Relaxed structures from a DFT study of the Mo-terminated A15 Mo3Al(001) / 8.2 Cl atoms per nm² / AlMo2-terminated A15 Mo3Al(001) junction

They can include metastable forms and reference structures, such as a clean host or a free molecule. Learned potentials proposed many of the starting structures, and made any amorphous part.

One of the parted halves (Al14Cl3Mo40), relaxed in r2SCAN with the first 21 atoms held:
57
Lattice="6.9949 0 0 -3.4975 10.4924 0 0 0 37" pbc="T T F"
Al 0 0 6.5
Mo 4.372 0.874 6.5
Mo -0.874 2.623 6.5
Al 3.497 3.497 6.5
Mo 0.874 4.372 6.5
Mo 2.623 6.121 6.5
Al 0 6.995 6.5
Mo -2.623 7.869 6.5
Mo -0.874 9.618 6.5
Mo 1.749 1.749 7.737
Mo -1.749 5.246 7.737
Mo 1.749 8.744 7.737
Al 3.497 0 8.973
Mo 6.121 0.874 8.973
Mo 4.372 2.623 8.973
Al 0 3.497 8.973
Mo 2.623 4.372 8.973
Mo 0.874 6.121 8.973
Al 3.497 6.995 8.973
Mo -0.874 7.869 8.973
Mo -2.623 9.618 8.973
Mo 1.743 1.748 10.168
Mo -1.749 5.25 10.172
Mo 1.744 8.734 10.205
Mo 4.36 0.861 11.434
Mo 6.108 2.612 11.439
Al 3.506 3.496 11.415
Mo 0.875 4.371 11.433
Mo 2.625 6.119 11.424
Al 0.002 7.003 11.423
Mo -2.613 7.874 11.445
Al 3.49 10.477 11.42
Mo -0.867 9.626 11.453
Mo 1.749 1.758 12.702
Mo -1.738 5.252 12.713
Mo 1.75 8.749 12.778
Mo 6.166 0.873 13.851
Mo 4.382 2.601 13.882
Al -0.016 3.538 13.881
Mo 2.609 4.357 13.857
Mo 0.894 6.132 13.859
Al 3.505 6.928 13.857
Mo -0.891 7.869 13.904
Mo -2.614 9.596 13.883
Al 0.001 10.483 13.985
Mo 1.643 1.788 15.071
Mo 5.248 5.233 15.209
Mo 2.162 8.754 15.339
Mo 5.927 2.196 16.016
Mo 0.877 4.362 16.241
Mo 4.367 7.855 16.17
Al 3.497 3.467 16.295
Mo 2.611 6.01 16.293
Al 0.084 6.963 16.284
Cl 5.291 0.025 17.109
Cl 0.126 2.985 18.11
Cl 3.68 7.047 18.364

One of the parted halves (Al14Cl3Mo44), relaxed in r2SCAN with the first 15 atoms held:
61
Lattice="6.9949 0 0 -3.4975 10.4924 0 0 0 37" pbc="T T F"
Mo 1.704 1.789 27.575
Mo 5.201 5.286 27.575
Mo 1.704 8.783 27.575
Al 3.452 0.04 28.812
Mo 6.076 0.914 28.812
Mo 4.327 2.663 28.812
Al -0.045 3.537 28.812
Mo 2.578 4.412 28.812
Mo 0.829 6.16 28.812
Al 3.452 7.035 28.812
Mo -0.919 7.909 28.812
Mo -2.668 9.658 28.812
Mo 1.704 1.789 30.049
Mo 5.201 5.286 30.049
Mo 1.704 8.783 30.049
Cl 3.685 3.619 16.779
Cl -0.255 6.999 16.804
Mo 5.18 5.304 17.887
Cl 5.445 0.311 18.925
Al 3.387 7.032 18.942
Al 0.036 3.632 18.967
Mo 2.701 4.396 19.024
Mo 4.485 2.78 19.108
Mo 0.726 6.252 19.058
Mo -1.041 7.82 19.122
Al 1.904 1.866 19.996
Mo 1.62 8.673 20.122
Mo 5.178 5.301 20.236
Mo 0.031 0.056 21.065
Mo 4.343 0.94 21.312
Mo 0.859 4.423 21.446
Mo 2.591 6.165 21.444
Mo 4.32 7.946 21.413
Mo -0.935 9.679 21.416
Mo -0.894 2.708 21.463
Al 3.441 3.531 21.479
Al -0.057 7.025 21.504
Mo 1.682 1.75 22.614
Mo 1.721 8.807 22.571
Mo 5.197 5.282 22.711
Al 3.466 0.054 23.848
Mo 6.076 0.891 23.803
Mo -2.682 9.665 23.829
Mo 4.33 2.657 23.887
Al -0.028 3.531 23.909
Mo 2.588 4.419 23.91
Mo 0.838 6.171 23.916
Al 3.45 7.053 23.9
Mo -0.913 7.928 23.906
Mo 1.699 1.771 25.063
Mo 5.201 5.294 25.111
Mo 1.702 8.798 25.076
Al 6.944 0.039 26.343
Mo 4.32 0.913 26.351
Mo 6.073 2.654 26.36
Al 3.449 3.528 26.368
Mo 0.833 4.409 26.372
Mo 2.583 6.16 26.375
Al -0.037 7.041 26.381
Mo 4.329 7.912 26.367
Mo -0.924 9.661 26.351

One of the parted halves (Al14Cl2Mo43), relaxed in r2SCAN with the first 15 atoms held:
59
Lattice="6.9949 0 0 -3.4975 10.4924 0 0 0 37" pbc="T T F"
Mo 1.704 1.789 27.575
Mo 5.201 5.286 27.575
Mo 1.704 8.783 27.575
Al 3.452 0.04 28.812
Mo 6.076 0.914 28.812
Mo 4.327 2.663 28.812
Al -0.045 3.537 28.812
Mo 2.578 4.412 28.812
Mo 0.829 6.16 28.812
Al 3.452 7.035 28.812
Mo -0.919 7.909 28.812
Mo -2.668 9.658 28.812
Mo 1.704 1.789 30.049
Mo 5.201 5.286 30.049
Mo 1.704 8.783 30.049
Cl -2.309 8.088 17.163
Cl 5.924 0.084 18.558
Al 3.389 7.014 18.869
Al -0.018 3.593 18.975
Mo 0.79 6.167 19.138
Mo -0.91 7.794 19.119
Mo 2.587 4.428 19.179
Mo 4.687 2.166 19.403
Al 1.901 1.871 19.998
Mo 1.486 8.748 20.016
Mo 5.165 5.297 20.083
Mo 6.949 0.049 21.041
Mo 2.611 6.167 21.414
Mo 4.312 7.958 21.371
Mo -0.949 9.669 21.402
Mo 4.28 0.935 21.523
Mo 6.082 2.693 21.49
Al 3.465 3.544 21.474
Mo 0.888 4.385 21.467
Al -0.046 7.001 21.517
Mo 1.646 1.761 22.632
Mo 5.21 5.268 22.621
Mo 1.738 8.825 22.56
Mo -2.691 9.664 23.827
Al 3.443 0.027 23.895
Mo 6.083 0.892 23.856
Mo 4.341 2.665 23.91
Al -0.039 3.545 23.92
Mo 2.593 4.425 23.894
Mo 0.834 6.169 23.915
Al 3.455 7.045 23.861
Mo -0.927 7.918 23.895
Mo 1.699 1.781 25.079
Mo 5.2 5.306 25.098
Mo 1.7 8.779 25.066
Al 6.944 0.034 26.355
Mo 4.321 0.915 26.363
Mo 6.074 2.656 26.37
Al 3.452 3.538 26.371
Mo 0.837 4.41 26.369
Mo 2.581 6.166 26.364
Al -0.043 7.04 26.38
Mo 4.327 7.908 26.355
Mo -0.927 9.657 26.356

One of the parted halves (Al14Cl3Mo41), relaxed in r2SCAN with the first 21 atoms held:
58
Lattice="6.9949 0 0 -3.4975 10.4924 0 0 0 37" pbc="T T F"
Al 0 0 6.5
Mo 4.372 0.874 6.5
Mo -0.874 2.623 6.5
Al 3.497 3.497 6.5
Mo 0.874 4.372 6.5
Mo 2.623 6.121 6.5
Al 0 6.995 6.5
Mo -2.623 7.869 6.5
Mo -0.874 9.618 6.5
Mo 1.749 1.749 7.737
Mo -1.749 5.246 7.737
Mo 1.749 8.744 7.737
Al 3.497 0 8.973
Mo 6.121 0.874 8.973
Mo 4.372 2.623 8.973
Al 0 3.497 8.973
Mo 2.623 4.372 8.973
Mo 0.874 6.121 8.973
Al 3.497 6.995 8.973
Mo -0.874 7.869 8.973
Mo -2.623 9.618 8.973
Mo 1.741 1.745 10.18
Mo 5.246 5.245 10.174
Mo 1.753 8.745 10.181
Mo 6.116 2.608 11.441
Al 3.493 3.48 11.425
Mo 0.877 4.37 11.424
Mo 2.616 6.124 11.415
Al 0.002 7.014 11.423
Mo -2.619 7.888 11.427
Al 6.976 0.01 11.461
Mo 4.369 0.862 11.481
Mo -0.875 9.641 11.465
Mo -1.747 5.25 12.607
Mo 1.75 1.744 12.73
Mo 1.734 8.751 12.728
Al 3.501 6.997 13.831
Mo 4.36 2.623 13.935
Al -0.015 3.486 13.853
Mo 2.632 4.392 13.886
Mo 0.874 6.104 13.883
Mo -0.872 7.862 13.906
Mo -2.598 9.608 13.859
Mo 6.129 0.798 14.06
Al -0.02 10.484 14.065
Mo 1.689 1.819 15.106
Mo -1.742 5.264 15.082
Mo 1.905 8.72 15.155
Mo 6.021 2.763 16.248
Mo -2.506 7.79 16.218
Mo 0.792 4.371 16.278
Mo 2.729 6.162 16.254
Al 3.44 3.54 16.364
Al 0.089 7.01 16.35
Cl 6.052 0.269 16.638
Mo -1.73 5.278 17.423
Cl 3.691 6.979 18.502
Cl -0.168 3.641 18.552

One of the parted halves (Al14Cl3Mo43), relaxed in r2SCAN with the first 15 atoms held:
60
Lattice="6.9949 0 0 -3.4975 10.4924 0 0 0 37" pbc="T T F"
Mo 1.704 1.789 27.575
Mo 5.201 5.286 27.575
Mo 1.704 8.783 27.575
Al 3.452 0.04 28.812
Mo 6.076 0.914 28.812
Mo 4.327 2.663 28.812
Al -0.045 3.537 28.812
Mo 2.578 4.412 28.812
Mo 0.829 6.16 28.812
Al 3.452 7.035 28.812
Mo -0.919 7.909 28.812
Mo -2.668 9.658 28.812
Mo 1.704 1.789 30.049
Mo 5.201 5.286 30.049
Mo 1.704 8.783 30.049
Cl 3.686 3.104 17.163
Cl 0.492 8.141 17.581
Cl 6.067 0.147 18.561
Al 3.446 6.851 18.826
Al 0.015 3.596 19.013
Mo 2.639 4.286 19.034
Mo 0.937 6.094 19.094
Mo -1.199 7.742 19.253
Mo 4.7 2.222 19.353
Mo 1.752 8.681 20.001
Al 1.908 1.845 20.064
Mo -1.757 5.331 20.098
Mo 6.909 0.052 21.023
Al 3.467 3.561 21.436
Mo 2.567 6.162 21.406
Mo 4.285 7.938 21.371
Mo -0.967 9.674 21.428
Mo 4.286 0.939 21.51
Mo 6.092 2.681 21.505
Mo 0.869 4.374 21.482
Al -0.027 7.027 21.453
Mo 1.709 8.811 22.537
Mo 1.664 1.748 22.648
Mo 5.225 5.267 22.63
Mo -2.694 9.666 23.838
Al 3.449 0.028 23.904
Mo 6.081 0.888 23.869
Mo 4.34 2.662 23.902
Al -0.037 3.539 23.933
Mo 2.596 4.417 23.89
Mo 0.84 6.164 23.886
Al 3.451 7.039 23.861
Mo -0.926 7.913 23.864
Mo 1.697 1.777 25.085
Mo 5.2 5.305 25.097
Mo 1.714 8.781 25.068
Al 6.943 0.035 26.363
Mo 4.32 0.916 26.368
Mo 6.074 2.656 26.372
Al 3.452 3.537 26.366
Mo 0.835 4.412 26.373
Mo 2.58 6.166 26.36
Al -0.041 7.041 26.362
Mo 4.327 7.909 26.355
Mo -0.928 9.654 26.357

One of the parted halves (Al14Cl4Mo41), relaxed in r2SCAN with the first 21 atoms held:
59
Lattice="6.9949 0 0 -3.4975 10.4924 0 0 0 37" pbc="T T F"
Al 0 0 6.5
Mo 4.372 0.874 6.5
Mo -0.874 2.623 6.5
Al 3.497 3.497 6.5
Mo 0.874 4.372 6.5
Mo 2.623 6.121 6.5
Al 0 6.995 6.5
Mo -2.623 7.869 6.5
Mo -0.874 9.618 6.5
Mo 1.749 1.749 7.737
Mo -1.749 5.246 7.737
Mo 1.749 8.744 7.737
Al 3.497 0 8.973
Mo 6.121 0.874 8.973
Mo 4.372 2.623 8.973
Al 0 3.497 8.973
Mo 2.623 4.372 8.973
Mo 0.874 6.121 8.973
Al 3.497 6.995 8.973
Mo -0.874 7.869 8.973
Mo -2.623 9.618 8.973
Mo 1.739 1.741 10.18
Mo -1.749 5.246 10.174
Mo 1.759 8.751 10.18
Mo 6.118 2.604 11.438
Al 3.489 3.477 11.412
Mo 0.879 4.369 11.42
Mo 2.619 6.123 11.42
Al 0.009 7.015 11.412
Mo -2.62 7.888 11.438
Al 0 0 11.501
Mo 4.378 0.861 11.462
Mo -0.88 9.631 11.462
Mo -1.749 5.246 12.607
Mo 1.74 1.747 12.733
Mo 1.758 8.745 12.733
Al -0.013 3.486 13.846
Al 3.511 7.007 13.846
Al 3.498 0 13.929
Mo 4.348 2.644 13.894
Mo 2.626 4.396 13.871
Mo 0.872 6.096 13.871
Mo -0.85 7.849 13.894
Mo 6.075 0.838 14.049
Mo -2.577 9.653 14.048
Mo -1.748 5.247 15.083
Mo 1.671 1.806 15.168
Mo 1.826 8.686 15.168
Mo 5.977 2.707 16.211
Mo -2.48 7.785 16.212
Mo 0.796 4.347 16.258
Mo 2.702 6.146 16.258
Al 3.42 3.532 16.354
Al 0.077 6.961 16.355
Cl 5.446 0.245 16.597
Cl -1.945 10.248 16.597
Mo 5.245 5.247 17.415
Cl -0.175 3.568 18.489
Cl 3.671 6.926 18.49

One of the parted halves (Al14Cl2Mo43), relaxed in r2SCAN with the first 15 atoms held:
59
Lattice="6.9949 0 0 -3.4975 10.4924 0 0 0 37" pbc="T T F"
Mo 1.704 1.789 27.575
Mo 5.201 5.286 27.575
Mo 1.704 8.783 27.575
Al 3.452 0.04 28.812
Mo 6.076 0.914 28.812
Mo 4.327 2.663 28.812
Al -0.045 3.537 28.812
Mo 2.578 4.412 28.812
Mo 0.829 6.16 28.812
Al 3.452 7.035 28.812
Mo -0.919 7.909 28.812
Mo -2.668 9.658 28.812
Mo 1.704 1.789 30.049
Mo 5.201 5.286 30.049
Mo 1.704 8.783 30.049
Cl -0.123 7.384 16.927
Al 0.045 3.63 18.915
Cl 5.504 0.279 18.971
Al 3.457 7.001 18.992
Mo 0.753 6.252 19.056
Mo -0.958 7.909 19.144
Mo 4.482 2.826 19.218
Mo 2.621 4.439 19.162
Al 1.914 1.88 19.995
Mo 5.212 5.277 20.084
Mo 1.591 8.644 20.136
Mo 0.042 0.077 21.099
Mo 4.337 0.914 21.296
Mo 2.597 6.169 21.446
Mo 4.318 7.957 21.44
Mo -0.928 9.673 21.42
Mo 6.084 2.716 21.475
Al 3.451 3.534 21.516
Mo 0.873 4.394 21.452
Al -0.066 6.991 21.499
Mo 1.669 1.759 22.622
Mo 5.199 5.285 22.638
Mo 1.725 8.795 22.582
Al 3.468 0.056 23.849
Mo 6.083 0.892 23.818
Mo 4.34 2.661 23.891
Al -0.032 3.542 23.909
Mo 2.59 4.426 23.917
Mo 0.834 6.167 23.918
Al 3.454 7.043 23.906
Mo -0.92 7.924 23.902
Mo -2.682 9.663 23.85
Mo 1.699 1.773 25.068
Mo 5.207 5.295 25.102
Mo 1.7 8.795 25.079
Al 6.942 0.04 26.351
Mo 4.318 0.915 26.354
Mo 6.073 2.655 26.357
Al 3.453 3.532 26.37
Mo 0.835 4.408 26.372
Mo 2.58 6.162 26.378
Al -0.041 7.04 26.379
Mo 4.33 7.912 26.367
Mo -0.922 9.661 26.353

One of the parted halves (Al14Cl4Mo40), relaxed in r2SCAN with the first 21 atoms held:
58
Lattice="6.9949 0 0 -3.4975 10.4924 0 0 0 37" pbc="T T F"
Al 0 0 6.5
Mo 4.372 0.874 6.5
Mo -0.874 2.623 6.5
Al 3.497 3.497 6.5
Mo 0.874 4.372 6.5
Mo 2.623 6.121 6.5
Al 0 6.995 6.5
Mo -2.623 7.869 6.5
Mo -0.874 9.618 6.5
Mo 1.749 1.749 7.737
Mo -1.749 5.246 7.737
Mo 1.749 8.744 7.737
Al 3.497 0 8.973
Mo 6.121 0.874 8.973
Mo 4.372 2.623 8.973
Al 0 3.497 8.973
Mo 2.623 4.372 8.973
Mo 0.874 6.121 8.973
Al 3.497 6.995 8.973
Mo -0.874 7.869 8.973
Mo -2.623 9.618 8.973
Mo 1.746 1.751 10.185
Mo -1.749 5.246 10.173
Mo 1.751 8.741 10.186
Al 0 0 11.415
Mo 4.36 0.868 11.424
Al 3.496 3.493 11.415
Mo 0.872 4.374 11.44
Mo 2.625 6.118 11.439
Al 0.002 6.999 11.415
Mo -0.862 9.624 11.424
Mo 6.11 2.615 11.45
Mo -2.612 7.877 11.451
Mo 1.737 1.753 12.749
Mo -1.749 5.246 12.726
Mo 1.761 8.74 12.75
Mo 6.136 0.893 13.844
Mo -2.637 9.598 13.844
Al 3.497 -0.001 13.913
Mo 4.37 2.614 13.876
Al -0.015 3.55 13.898
Mo 2.597 4.356 13.855
Mo 0.899 6.136 13.855
Al 3.512 6.94 13.897
Mo -0.874 7.877 13.875
Mo 1.531 1.764 15.237
Mo 5.245 5.244 15.205
Mo 1.972 8.727 15.242
Mo 5.936 2.196 16.032
Mo -2.448 8.289 16.034
Al 3.471 3.509 16.294
Mo 0.891 4.4 16.272
Mo 2.607 6.089 16.274
Al 0.025 6.981 16.292
Cl 5.244 0.043 17.033
Cl -1.754 10.444 17.031
Cl 0.024 3.148 18.163
Cl 3.475 7.334 18.171

One of the parted halves (Al14Cl2Mo44), relaxed in r2SCAN with the first 15 atoms held:
60
Lattice="6.9949 0 0 -3.4975 10.4924 0 0 0 37" pbc="T T F"
Mo 1.704 1.789 27.575
Mo 5.201 5.286 27.575
Mo 1.704 8.783 27.575
Al 3.452 0.04 28.812
Mo 6.076 0.914 28.812
Mo 4.327 2.663 28.812
Al -0.045 3.537 28.812
Mo 2.578 4.412 28.812
Mo 0.829 6.16 28.812
Al 3.452 7.035 28.812
Mo -0.919 7.909 28.812
Mo -2.668 9.658 28.812
Mo 1.704 1.789 30.049
Mo 5.201 5.286 30.049
Mo 1.704 8.783 30.049
Cl 3.666 3.505 16.796
Mo 5.172 5.19 17.909
Cl 5.465 0.277 18.877
Al 3.368 7.002 18.862
Al 0.054 3.588 18.958
Mo 2.667 4.381 19.025
Mo 4.515 2.731 19.13
Mo 0.722 6.192 19.117
Mo -1.05 7.72 19.146
Al 1.914 1.838 19.999
Mo 1.621 8.642 20.094
Mo 5.168 5.287 20.231
Mo 0.02 0.049 21.054
Mo 4.337 0.941 21.327
Mo 0.86 4.42 21.447
Mo 2.603 6.161 21.441
Mo 4.321 7.946 21.375
Mo -0.951 9.705 21.431
Mo -0.903 2.71 21.478
Al 3.432 3.525 21.474
Al -0.056 7.027 21.526
Mo 1.674 1.749 22.621
Mo 1.716 8.809 22.566
Mo 5.198 5.267 22.71
Mo 6.075 0.89 23.81
Mo -2.686 9.667 23.827
Al 3.464 0.052 23.855
Mo 4.33 2.654 23.888
Al -0.026 3.532 23.916
Mo 2.591 4.418 23.908
Mo 0.839 6.171 23.921
Al 3.451 7.056 23.882
Mo -0.916 7.931 23.906
Mo 1.697 1.772 25.068
Mo 5.198 5.295 25.111
Mo 1.703 8.794 25.072
Al 6.942 0.038 26.344
Mo 4.319 0.912 26.354
Mo 6.072 2.655 26.362
Al 3.448 3.529 26.368
Mo 0.832 4.409 26.374
Mo 2.582 6.161 26.37
Al -0.039 7.043 26.381
Mo 4.327 7.912 26.364
Mo -0.926 9.661 26.353
